Relaxed structures: amorphous SiO2/HfO2 with an oxide layer of 50% Eu and 50% Ta

Each slab has the added oxide between SiO2 below and HfO2 above. Learned potentials melted, quenched and relaxed it. DFT then relaxed only its middle, for up to 12 steps.

A slab (Eu4Hf24O112Si24Ta4), relaxed in r2SCAN:
168
Lattice="10.5 0 0 0 10.5 0 0 0 30" pbc="T T F"
O 7.251 0.693 5.499
O 0.292 7.362 5.53
O 4.544 0.043 5.583
O 9.718 9.804 5.615
O 3.735 7.748 5.724
O 1.915 9.595 5.655
O 0.119 4.393 5.948
O 5.562 2.706 5.973
Si 5.759 1.071 6.136
Si 0.486 8.895 6.099
Si 3.477 9.357 6.105
Si 8.717 0.44 6.231
O 9.642 1.796 6.229
O 4.323 5.068 6.229
Si 0.344 5.976 6.426
Si 3.5 6.407 6.686
Si 5.507 4.121 6.845
Si 10.071 3.192 6.942
O 1.92 6.02 6.904
O 6.832 5.11 6.976
O 9.479 6.137 7.356
O 5.866 0.78 7.732
O 8.721 3.647 7.707
O 0.529 8.757 7.734
O 3.595 9.379 7.733
O 8.28 10.356 7.702
Si 8.234 5.179 7.843
O 4.152 6.838 8.113
O 6.113 8.684 8.119
O 0.654 3.058 8.158
O 5.189 3.599 8.353
Si 6.819 10.139 8.386
Si 4.563 8.34 8.537
O 0.574 0.648 8.73
Si 0.458 9.596 9.106
Si 1.239 1.951 9.305
O 7.963 5.435 9.398
O 2.766 1.249 9.678
Si 5.138 4.323 9.877
O 4.257 9.053 9.946
O 9.624 9.157 9.87
O 7.21 10.29 9.976
O 5.382 5.965 10.142
O 1.718 9.363 10.136
Si 3.097 10.227 10.308
O 7.39 7.833 10.421
O 6.446 3.652 10.612
O 3.686 4.085 10.599
O 0.593 2.306 10.728
Si 8.233 9.198 10.706
Si 7.736 4.649 10.811
Si 6.309 6.895 11.145
O 9.116 3.984 11.204
Si 10.494 3.373 11.806
O 1.196 4.511 11.764
O 3.725 10.345 11.813
O 7.224 5.764 11.906
Si 2.795 4.262 11.965
O 5.37 7.865 12.05
O 8.641 9.296 12.261
Si 4.692 9.269 12.593
O 2.967 2.902 12.817
O 3.298 5.583 12.828
O 10.11 2.779 13.232
O 5.885 10.118 13.272
O 3.634 8.627 13.661
Eu 9.538 8.316 13.968
Ta 2.885 6.975 14.056
O 1.106 7.329 14.189
Si 2.872 2.631 14.423
O 8.528 6.42 14.415
O 2.238 1.105 14.654
Si 6.556 10.402 14.709
O 7.383 1.248 14.881
O 1.682 3.66 14.998
Eu 8.974 2.71 15.071
O 4.255 3.102 15.078
O 7.63 9.214 15.179
O 3.675 6.609 15.697
O 5.24 10.22 15.727
O 7.349 4.205 15.848
O 10.312 10.036 15.774
Ta 8.334 5.838 16.13
Ta 1.537 0.422 16.31
O 9.994 4.684 16.311
Eu 5.001 4.676 16.363
O 9.461 7.504 16.719
O 2.588 9.489 16.657
O 10.475 2.09 16.762
Ta 1.223 3.915 16.818
O 6.688 6.645 16.764
O 2.538 2.061 16.939
Hf 8.712 9.42 16.876
O 2.835 4.777 17.222
Si 5.36 10.014 17.301
O 6.869 0.059 17.659
Eu 2.878 7.222 17.917
O 5.059 8.584 18.031
O 9.145 0.115 18.438
O 4.593 0.508 18.426
O 4.851 3.11 18.393
O 0.865 5.678 18.405
O 4.837 5.905 18.541
O 0.984 8.322 18.512
O 1.337 0.553 18.567
O 8.209 2.753 18.588
O 8.266 5.709 18.559
O 8.173 8.318 18.606
O 1.242 3.128 18.716
Hf 6.512 7.055 18.8
Hf 3.017 1.95 18.883
Hf 6.441 1.938 18.898
Hf 10.072 1.875 18.893
Hf 9.949 7.111 18.881
O 3.058 8.612 19.964
Hf 1.233 9.632 20.045
Hf 8.242 4.402 20.124
Hf 1.274 4.638 20.133
Hf 4.683 4.601 20.09
Hf 8.284 9.715 20.125
Hf 4.672 9.666 20.152
O 3.065 3.383 20.29
O 6.444 3.389 20.323
O 9.972 3.394 20.322
O 6.395 8.609 20.275
O 9.934 8.583 20.414
O 3.073 0.64 20.535
O 6.561 0.678 20.453
O 2.95 5.856 20.519
O 6.524 5.897 20.526
O 10.033 0.667 20.596
O 9.997 5.905 20.576
O 1.25 4.755 22.197
O 4.75 4.753 22.195
O 8.247 4.755 22.198
O 1.251 10.006 22.194
O 4.748 10.002 22.196
O 8.247 10.005 22.193
O 1.25 2.032 22.39
O 4.749 2.029 22.39
O 8.248 2.031 22.389
O 1.248 7.28 22.388
O 4.749 7.277 22.39
O 8.248 7.28 22.389
Hf 2.998 0.915 22.681
Hf 6.498 0.914 22.68
Hf 9.999 0.917 22.677
Hf 2.997 6.164 22.678
Hf 6.498 6.164 22.681
Hf 9.998 6.166 22.681
Hf 1.25 3.5 23.781
Hf 4.75 3.499 23.779
Hf 8.249 3.5 23.781
Hf 4.749 8.748 23.779
Hf 1.25 8.75 23.777
Hf 8.249 8.751 23.777
O 9.998 10.043 24.147
O 2.999 2.35 24.208
O 6.5 2.35 24.206
O 9.999 2.352 24.205
O 3 4.791 24.152
O 6.496 4.791 24.153
O 9.999 4.794 24.154
O 2.998 7.6 24.203
O 6.499 7.6 24.206
O 9.999 7.603 24.205
O 2.998 10.041 24.153
O 6.499 10.041 24.152

A slab (Eu4Hf24O112Si24Ta4), relaxed in r2SCAN:
168
Lattice="10.5 0 0 0 10.5 0 0 0 30" pbc="T T F"
O 6.674 5.241 5.433
O 9.338 4.465 5.574
O 5.724 2.921 5.677
O 8.583 6.984 5.662
O 5.652 0.36 5.807
O 0.932 2.723 5.95
O 3.814 4.537 5.888
O 0.122 8.522 5.905
O 7.84 9.416 5.901
O 1.144 0.239 6.148
Si 5.435 4.437 6.132
Si 8.158 5.497 6.063
O 5.369 8.294 6.053
O 3.397 1.702 6.24
O 3.029 6.829 6.269
Si 9.041 8.372 6.319
Si 5.002 1.686 6.423
Si 0.051 3.935 6.527
Si 6.322 9.556 6.467
Si 1.845 1.586 6.65
O 1.177 5.092 6.75
O 2.973 9.179 6.794
Si 1.333 9.261 6.751
Si 2.759 5.348 6.851
Si 4.019 7.942 6.885
O 5.596 4.886 7.694
O 8.157 5.403 7.69
O 9.838 3.473 7.922
O 8.956 8.503 7.941
O 5.412 1.902 7.968
O 6.14 9.698 8.085
O 1.737 1.59 8.27
O 4.577 7.365 8.322
O 0.969 8.95 8.308
O 3.217 5.222 8.434
Si 8.679 4.283 8.741
Si 4.744 5.787 8.747
O 9.903 0.354 9.003
Si 9.995 9.21 8.953
O 7.448 3.324 9.199
Si 6.25 2.274 9.291
Si 0.756 1.219 9.527
Si 6.313 9.927 9.663
O 7.008 0.902 9.823
O 9.31 4.721 10.143
O 5.171 5.668 10.25
O 0.363 2.557 10.344
O 5.127 2.795 10.341
O 7.193 8.734 10.339
O 1.538 0.119 10.489
O 10.186 8.688 10.481
O 5.014 10.126 10.692
Si 10.251 3.841 11.18
Si 0.606 9.657 11.45
O 0.775 4.921 11.745
Si 5.001 5.861 11.867
Si 7.096 8.218 11.902
Si 5.071 2.948 11.953
O 5.953 7.136 12.147
Si 5.337 0.085 12.233
O 10.192 0.264 12.182
O 6.04 1.624 12.38
O 9.383 3.184 12.425
O 5.593 4.404 12.398
O 3.546 6.143 12.421
O 3.654 2.56 12.618
O 8.437 7.786 12.616
O 6.625 9.664 12.667
O 1.213 8.884 12.753
Eu 8.352 1.05 12.857
Eu 1.523 6.288 13.153
O 4.158 0.102 13.302
Si 3.532 1.531 13.922
O 8.966 9.795 14.248
O 2.011 1.181 14.254
Hf 0.531 10.342 14.283
O 9.787 1.594 14.463
Ta 9.875 3.498 14.541
O 1.078 4.357 14.454
Ta 8.63 7.943 14.63
O 8.222 4.421 14.652
O 10.221 7.007 14.731
O 7.1 6.799 14.855
O 4.5 2.15 15.061
O 5.751 4.623 15.585
Si 7.181 5.324 15.56
O 0.918 9.241 15.822
O 10.165 3.301 16.341
O 8.744 8.401 16.495
Ta 4.717 3.352 16.645
Hf 1.565 4.005 16.554
O 3.423 4.893 16.575
O 1.091 5.958 16.874
Hf 0.183 7.687 16.884
O 2.822 2.437 16.962
O 7.852 5.563 17.02
O 6.323 2.818 17.464
O 1.388 8.004 18.496
O 1.45 3.906 18.61
Eu 2.79 5.952 18.625
O 9.497 7.284 18.636
O 6.66 0.59 18.709
O 4.168 3.746 18.668
O 1.406 0.528 18.792
O 3.928 0.528 18.845
O 9.175 0.781 18.769
O 9.225 4.03 18.802
O 4.011 7.88 18.759
Eu 7.927 9.288 18.791
Ta 8.166 5.722 18.915
Hf 2.616 2.177 19.044
Hf 7.761 2.285 19.025
O 6.832 7.106 19.22
Hf 2.655 9.449 19.223
O 6.854 4.499 19.549
Hf 5.361 0.516 20.272
Hf 10.473 0.612 20.288
Hf 0.101 4.05 20.279
O 1.19 5.872 20.317
Hf 5.232 7.687 20.32
Hf 5.178 3.897 20.377
Hf 0.138 7.613 20.353
O 6.415 2.249 20.545
O 1.165 2.33 20.534
O 6.402 9.3 20.477
O 4.259 5.792 20.636
O 9.12 5.848 20.732
O 1.256 9.309 20.673
O 9.235 9.264 20.665
O 3.857 2.294 20.771
O 9.131 2.343 20.774
O 3.913 9.33 20.831
O 5.064 0.551 22.416
O 10.315 0.559 22.42
O 5.058 4.054 22.411
O 10.309 4.068 22.417
O 5.065 7.549 22.419
O 10.317 7.573 22.428
O 2.534 0.557 22.613
O 7.784 0.558 22.616
O 2.529 4.057 22.604
O 7.781 4.063 22.611
O 2.535 7.56 22.616
O 7.787 7.562 22.623
Hf 3.645 2.308 22.893
Hf 8.894 2.312 22.897
Hf 3.649 5.806 22.894
Hf 8.899 5.812 22.907
Hf 3.65 9.308 22.899
Hf 8.903 9.312 22.911
Hf 1.061 0.561 24.005
Hf 6.31 0.555 24.004
Hf 1.061 4.061 24
Hf 6.307 4.056 23.999
Hf 1.067 7.562 24.011
Hf 6.312 7.555 24.007
O 2.204 2.311 24.423
O 5.01 2.307 24.37
O 7.452 2.308 24.422
O 10.261 2.32 24.371
O 2.211 5.806 24.422
O 5.014 5.8 24.373
O 7.457 5.805 24.432
O 10.268 5.816 24.381
O 2.21 9.312 24.428
O 5.015 9.304 24.377
O 7.456 9.309 24.434
O 10.266 9.32 24.392

A slab (Eu4Hf24O112Si24Ta4), relaxed in r2SCAN:
168
Lattice="10.5 0 0 0 10.5 0 0 0 30" pbc="T T F"
O 9.456 5.36 5.504
O 6.75 5.894 5.526
O 4.896 7.964 5.5
O 4.37 0.25 5.801
O 0.571 7.324 5.8
O 1.628 4.806 5.886
O 2.514 9.02 5.902
O 4.18 5.397 5.958
Si 5.356 6.507 6.119
O 3.513 2.834 6.245
Si 0.357 5.767 6.239
Si 4.083 9.208 6.224
O 6.089 2.103 6.267
Si 8.049 5.33 6.331
O 0.042 10.028 6.254
Si 1.043 8.726 6.461
Si 4.574 1.642 6.618
Si 3.06 4.377 6.559
O 7.927 3.803 6.839
O 8.487 1.21 7.036
Si 7.349 2.369 7.248
Si 9.803 0.37 7.458
O 8.207 6.273 7.651
O 5.62 6.753 7.702
O 4.476 9.098 7.805
O 0.142 5.611 7.86
O 1.114 8.47 8.053
O 4.504 1.344 8.223
O 0.369 1.413 8.163
O 2.906 4.525 8.182
Si 4.758 7.742 8.639
O 9.441 9.755 8.587
O 6.78 2.412 8.784
Si 9.351 6.058 8.765
O 3.315 7.041 8.805
Si 0.017 8.71 9.211
Si 2.906 5.592 9.399
Si 5.495 1.666 9.454
O 9.601 7.449 9.545
Si 0.468 1.733 9.785
O 5.621 8.115 9.929
O 0.743 3.269 10.121
O 9.392 5.052 10.056
O 5.926 0.29 10.177
O 1.518 5.706 10.226
O 1.793 1.002 10.354
O 4.082 5.167 10.413
O 3.578 9.577 10.38
O 4.781 2.61 10.545
O 0.87 9.113 10.543
O 9.624 1.271 10.619
Si 0.349 4.695 10.748
Si 5.176 9.47 10.74
Si 2.15 10.051 10.928
Si 4.721 4.017 11.331
O 6.238 4.52 11.639
Si 9.082 1.625 12.12
O 8.449 3.126 12.073
O 5.495 9.161 12.246
O 0.375 4.742 12.374
O 2.397 10.092 12.541
O 3.881 3.867 12.695
O 7.974 0.605 12.77
Si 7.242 3.953 12.773
O 10.331 1.562 13.134
Eu 6.115 7.553 13.505
O 7.715 5.279 13.642
O 6.494 2.941 13.78
Si 0.859 4.792 13.94
O 4.809 5.979 14.05
Si 3.816 4.735 14.097
O 2.328 5.404 14.137
O 7.927 8.769 14.058
O 1.519 8.072 14.242
Si 7.872 10.39 14.237
Ta 2.65 9.447 14.278
O 1.011 3.327 14.633
O 4.572 9.067 14.609
O 10.247 5.66 14.783
Eu 9.834 7.939 15.018
O 9.229 0.154 15.109
O 1.539 0.28 15.103
O 6.556 0.375 15.132
Ta 10.396 1.848 15.072
O 4.178 3.733 15.322
O 8.983 3.012 15.361
Hf 8.321 4.963 15.519
Hf 5.853 2.692 15.607
O 4.383 1.31 16.262
O 6.719 4.299 16.343
O 8.181 6.842 16.25
Ta 5.105 10.006 16.299
O 3.165 9.346 16.487
O 0.279 8.524 16.876
O 0.328 1.523 16.98
O 6.171 8.578 16.96
Hf 1.378 10.155 17.073
O 6.624 1.905 17.505
Hf 7.436 7.458 18.119
O 4.845 10.335 18.333
Eu 3.898 2.047 18.417
O 8.927 8.776 18.538
O 9.01 3.476 18.563
O 9.114 6.244 18.606
O 1.789 6.289 18.593
O 5.75 6.389 18.622
Eu 3.694 7.487 18.56
O 1.928 0.831 18.656
O 1.879 8.866 18.7
Hf 0.168 7.66 18.893
O 9.004 1.063 19.039
Hf 0.332 2.293 19.04
O 2.162 3.422 18.952
Ta 7.465 2.384 19.081
O 5.431 3.37 19.265
O 6.932 8.918 19.921
Hf 1.865 5.019 20.13
Hf 9.041 4.995 20.18
Hf 5.734 5.107 20.197
Hf 8.725 9.952 20.16
Hf 5.32 10.039 20.262
Hf 1.995 10.131 20.292
O 0.192 3.825 20.408
O 3.776 8.802 20.4
O 0.096 9.079 20.393
O 7.037 1.007 20.537
O 7.425 3.784 20.492
O 3.777 5.859 20.479
O 3.759 0.982 20.623
O 0.498 1.14 20.694
O 7.365 6.276 20.697
O 0.248 6.357 20.651
O 2.013 5.132 22.307
O 5.52 5.133 22.309
O 9.014 5.129 22.31
O 2.013 10.382 22.306
O 5.523 10.382 22.308
O 9.014 10.38 22.311
O 2.013 2.405 22.499
O 5.515 2.407 22.501
O 9.012 2.405 22.507
O 2.015 7.656 22.498
O 5.517 7.657 22.502
O 9.016 7.655 22.504
Hf 0.263 1.29 22.793
Hf 3.765 1.293 22.79
Hf 7.264 1.289 22.796
Hf 0.264 6.541 22.792
Hf 3.766 6.543 22.79
Hf 7.266 6.54 22.794
Hf 2.014 3.876 23.888
Hf 5.515 3.876 23.891
Hf 9.014 3.876 23.894
Hf 2.017 9.126 23.889
Hf 5.519 9.126 23.891
Hf 9.017 9.125 23.893
O 0.265 2.728 24.318
O 3.763 2.728 24.314
O 7.262 2.726 24.321
O 0.263 5.168 24.265
O 3.764 5.169 24.26
O 7.264 5.166 24.267
O 0.268 7.978 24.316
O 3.766 7.979 24.316
O 7.266 7.975 24.32
O 0.265 10.418 24.266
O 3.766 10.419 24.259
O 7.265 10.416 24.269

A slab (Eu4Hf24O112Si24Ta4), relaxed in r2SCAN:
168
Lattice="10.5 0 0 0 10.5 0 0 0 30" pbc="T T F"
O 3.771 7.743 5.442
O 9.585 5.311 5.545
O 9.933 0.17 5.72
O 9.465 2.635 5.668
O 1.26 6.575 5.719
O 5.697 9.625 5.722
O 1.648 9.165 5.819
O 7.476 1.032 6.082
Si 2.315 7.725 6.138
O 9.752 8.157 6.098
O 6.062 6.858 6.213
Si 5.131 8.196 6.229
Si 10.224 6.617 6.283
Si 9.016 1.282 6.436
O 4.958 1.707 6.419
Si 0.182 9.459 6.436
Si 6.038 0.501 6.545
Si 9.757 3.975 6.473
O 5.662 4.224 6.787
O 0.708 3.971 7.19
Si 4.71 3.021 7.357
O 3.136 3.356 7.385
Si 5.891 5.716 7.387
O 8.655 4.036 7.662
O 2.402 7.455 7.748
O 4.741 8.423 7.799
O 9.818 6.382 7.855
O 0.458 9.829 8.011
O 6.136 0.165 8.105
O 9.345 1.273 8.057
Si 1.774 3.389 8.255
O 4.539 5.926 8.278
O 7.151 5.95 8.376
Si 8.667 5.42 8.496
Si 3.788 7.325 8.555
O 1.317 1.88 8.686
Si 0.189 0.711 8.845
O 5.104 2.772 8.901
O 2.124 4.26 9.609
Si 5.631 0.073 9.663
O 4.041 10.162 9.872
O 9.029 5.225 10.061
O 3.549 7.551 10.101
O 0.012 0.321 10.419
Si 5.628 2.927 10.391
O 6.444 9.448 10.517
O 6.991 3.726 10.564
O 5.908 1.353 10.662
Si 3.469 8.977 10.859
Si 2.797 3.864 11.046
O 4.42 3.711 11.122
O 1.926 9.21 11.229
Si 8.281 4.415 11.256
O 2.167 2.414 11.374
Si 0.679 10.103 11.726
O 9.221 3.382 12.027
O 4.46 8.77 12.121
Si 6.053 9.123 12.072
O 2.497 4.8 12.349
O 7.665 5.432 12.38
O 7.09 7.964 12.409
O 10.067 9.325 12.607
O 3.942 1.224 12.799
Si 2.396 1.731 12.82
O 1.26 0.592 12.872
Si 7.798 6.787 13.21
O 6.168 10.274 13.205
Si 5.339 1.111 13.648
O 6.452 2.263 13.601
O 9.344 7.082 13.592
Eu 8.609 2.443 13.836
O 2.031 2.734 14.03
Si 9.84 8.595 14.053
Ta 2.763 4.637 14.252
O 4.689 4.847 14.267
O 2.47 6.467 14.481
O 7.016 6.732 14.652
O 0.65 8.306 14.984
O 8.721 9.227 15.015
O 7.779 4.182 15.116
O 4.698 1.084 15.158
O 0.974 4.754 15.382
Ta 6.166 5.083 15.424
O 9.588 2.212 15.926
Ta 1.076 6.631 15.876
O 3.252 3.537 16.074
O 5.701 3.635 16.616
Eu 7.963 7.837 16.588
Ta 4.393 2.081 16.724
Eu 1.097 2.829 16.666
O 9.82 6.579 16.903
O 6.262 6.209 16.988
Eu 7.782 2.822 17.054
O 2.717 1.18 17.16
O 2.353 6.624 17.17
O 6.186 1.195 17.257
O 0.85 4.545 18.569
O 7.951 4.539 18.654
O 0.732 1.923 18.837
O 4.397 2.082 18.825
O 7.928 7.142 18.835
O 7.996 9.853 18.76
O 4.372 4.759 18.866
O 0.854 9.929 18.915
O 4.439 7.224 18.959
O 4.408 10.061 18.957
O 8.043 1.865 19.06
Hf 6.077 5.896 19.088
Hf 9.701 5.889 19.06
Hf 2.696 5.984 19.114
O 0.858 7.07 19.138
Hf 2.608 0.584 19.169
Hf 6.181 0.597 19.21
Hf 9.67 0.52 19.38
Hf 0.882 3.302 20.345
Hf 7.927 3.339 20.443
Hf 4.373 3.365 20.385
Hf 7.911 8.453 20.416
Hf 4.415 8.57 20.423
O 2.571 4.422 20.538
O 6.189 4.405 20.536
O 9.672 4.425 20.548
Hf 0.915 8.518 20.464
O 2.639 9.628 20.639
O 6.223 9.606 20.624
O 2.623 1.882 20.771
O 6.122 1.887 20.817
O 6.211 7.092 20.823
O 9.553 7.084 20.841
O 9.628 9.624 20.775
O 9.708 1.87 20.912
O 2.699 7.137 20.859
O 0.895 3.024 22.509
O 4.401 3.023 22.503
O 7.899 3.024 22.506
O 0.9 8.274 22.52
O 4.402 8.275 22.52
O 7.903 8.278 22.521
O 0.899 0.497 22.707
O 4.399 0.495 22.706
O 7.899 0.496 22.714
O 0.901 5.749 22.707
O 4.401 5.749 22.703
O 7.9 5.751 22.708
Hf 2.65 1.613 22.99
Hf 6.149 1.611 22.991
Hf 9.649 1.614 22.995
Hf 2.651 6.866 23
Hf 6.15 6.867 23
Hf 9.651 6.867 23.002
Hf 0.899 4.277 24.093
Hf 4.399 4.276 24.088
Hf 7.898 4.276 24.092
Hf 0.899 9.531 24.102
Hf 4.399 9.53 24.103
Hf 7.9 9.528 24.106
O 2.649 0.18 24.524
O 6.146 0.177 24.527
O 9.65 0.179 24.528
O 2.651 2.984 24.459
O 6.148 2.982 24.46
O 9.646 2.984 24.467
O 2.651 5.425 24.521
O 6.147 5.423 24.521
O 9.649 5.424 24.521
O 2.65 8.236 24.474
O 6.151 8.234 24.475
O 9.652 8.236 24.477

A slab (Eu4Hf24O112Si24Ta4), relaxed in r2SCAN:
168
Lattice="10.5 0 0 0 10.5 0 0 0 30" pbc="T T F"
O 0.125 0.099 5.426
O 0.422 7.996 5.483
O 2.744 9.601 5.632
O 8.546 9.056 5.729
O 8.246 1.367 5.85
Si 1.164 9.407 5.891
O 7.656 3.997 6.034
O 8.871 6.288 5.993
Si 9.131 0.048 6.132
Si 9.46 7.758 6.213
O 4.395 0.877 6.582
O 6.388 6.367 6.569
O 4.925 8.612 6.647
Si 7.792 2.586 6.84
Si 7.702 5.45 6.769
Si 3.871 9.848 6.817
O 3.899 6.18 7.29
Si 5.206 7.167 7.33
O 3.931 3.467 7.394
O 6.352 2.299 7.493
O 1.158 9.436 7.503
Si 4.771 2.083 7.625
O 9.624 7.905 7.849
O 9.299 10.493 7.762
O 8.867 2.793 8.051
Si 3.706 4.853 8.225
Si 10.282 9.322 8.309
O 7.91 5.144 8.374
O 3.472 9.816 8.405
O 2.251 5.004 8.924
O 5.641 7.363 8.895
O 4.45 1.598 9.139
Si 8.786 3.986 9.162
O 10.182 4.74 9.175
O 4.84 4.899 9.402
Si 3.652 0.279 9.724
Si 1.057 4.838 9.947
O 10.378 9.669 9.9
Si 5.222 6.326 10.062
O 2.462 1.102 10.433
O 8.268 3.486 10.608
O 3.884 7.036 10.634
O 1.169 3.434 10.719
O 0.984 6.207 10.799
O 4.118 9.714 10.901
O 8.52 0.904 11.02
Si 9.883 0.024 11.213
O 6.277 6.146 11.264
Si 1.657 2.076 11.434
Si 8.036 2.309 11.72
Si 3.855 8.295 11.657
O 0.43 1.106 11.799
O 6.466 2.272 12.191
Si 1.434 6.711 12.252
O 2.365 8.063 12.313
O 9.692 9.444 12.386
O 7.844 7.678 12.615
O 2.429 2.693 12.728
Si 6.403 6.939 12.675
O 5.036 7.903 12.768
O 2.333 5.511 12.854
O 8.874 2.56 13.111
O 0.048 7.028 13.054
Si 9.322 8.095 13.163
O 6.238 10.388 13.367
Si 5.993 1.448 13.535
Si 2.295 4.071 13.626
O 6.448 5.956 13.962
O 3.012 9.974 14.123
O 4.569 1.744 14.219
O 0.922 4.046 14.428
O 3.598 4.128 14.574
Si 8.551 2.499 14.728
O 9.119 8.426 14.731
O 7.024 1.889 14.78
Eu 7.389 9.84 15.152
Ta 3.273 0.837 15.32
Eu 3.67 8.207 15.315
O 8.873 3.873 15.479
O 5.982 8.098 15.536
O 1.418 1.154 15.646
O 9.254 1.26 15.602
Ta 6.28 6.195 15.878
O 5.933 4.294 16.164
Hf 0.19 4.456 16.23
Ta 4.039 4.128 16.434
O 4.422 6.243 16.442
O 3.835 10.088 16.596
O 2.225 4.89 16.714
O 1.985 7.71 16.677
O 3.462 2.394 16.848
Eu 10.005 8.018 16.802
Ta 0.128 1.107 17.037
O 7.679 6.475 17.105
O 8.166 9.551 17.151
O 0.327 2.958 17.428
O 10.399 5.993 17.378
O 0.478 9.817 17.551
Hf 2.426 6.368 18.149
O 4.082 4.358 18.559
O 1.419 1.218 18.69
O 3.925 7.722 18.749
Eu 2.588 9.663 18.729
O 9.289 1.131 18.785
O 6.758 1.095 18.882
O 6.758 4.392 18.932
O 9.199 4.3 19.042
Hf 8.109 6.016 19.04
O 8.953 7.989 19.023
Hf 7.984 9.937 19.026
O 3.898 1.097 19.112
Hf 2.706 2.802 19.175
O 1.281 7.542 19.288
Hf 7.809 2.746 19.416
O 1.668 4.794 19.39
O 6.325 9.444 20.03
O 6.52 6.492 20.181
Hf 5.241 4.521 20.341
Hf 5.311 0.845 20.378
Hf 0.145 1.004 20.416
Hf 5.016 7.877 20.409
Hf 0.093 4.352 20.463
Hf 10.39 8.157 20.471
O 1.127 9.794 20.524
O 1.249 2.669 20.678
O 6.379 2.713 20.778
O 3.883 2.954 20.836
O 9.496 6.193 20.819
O 9.116 9.866 20.833
O 9.196 2.654 20.935
O 4.026 6.126 20.936
O 3.973 9.657 20.892
O 5.12 0.973 22.53
O 10.373 0.974 22.542
O 5.12 4.48 22.535
O 10.372 4.476 22.543
O 5.12 7.972 22.532
O 10.373 7.971 22.542
O 2.594 0.973 22.728
O 7.845 0.974 22.732
O 2.591 4.476 22.722
O 7.846 4.475 22.732
O 2.59 7.97 22.728
O 7.844 7.974 22.735
Hf 3.71 2.725 23.01
Hf 8.963 2.724 23.023
Hf 3.711 6.224 23.015
Hf 8.963 6.226 23.026
Hf 3.708 9.722 23.012
Hf 8.96 9.724 23.024
Hf 1.128 0.972 24.123
Hf 6.371 0.973 24.116
Hf 1.129 4.473 24.124
Hf 6.374 4.474 24.12
Hf 1.126 7.971 24.126
Hf 6.37 7.973 24.12
O 2.275 2.726 24.539
O 5.078 2.725 24.484
O 7.519 2.724 24.544
O 10.332 2.724 24.497
O 2.275 6.219 24.546
O 5.076 6.233 24.493
O 7.518 6.222 24.548
O 10.33 6.23 24.503
O 2.276 9.721 24.545
O 5.077 9.725 24.485
O 7.519 9.724 24.548
O 10.333 9.725 24.495
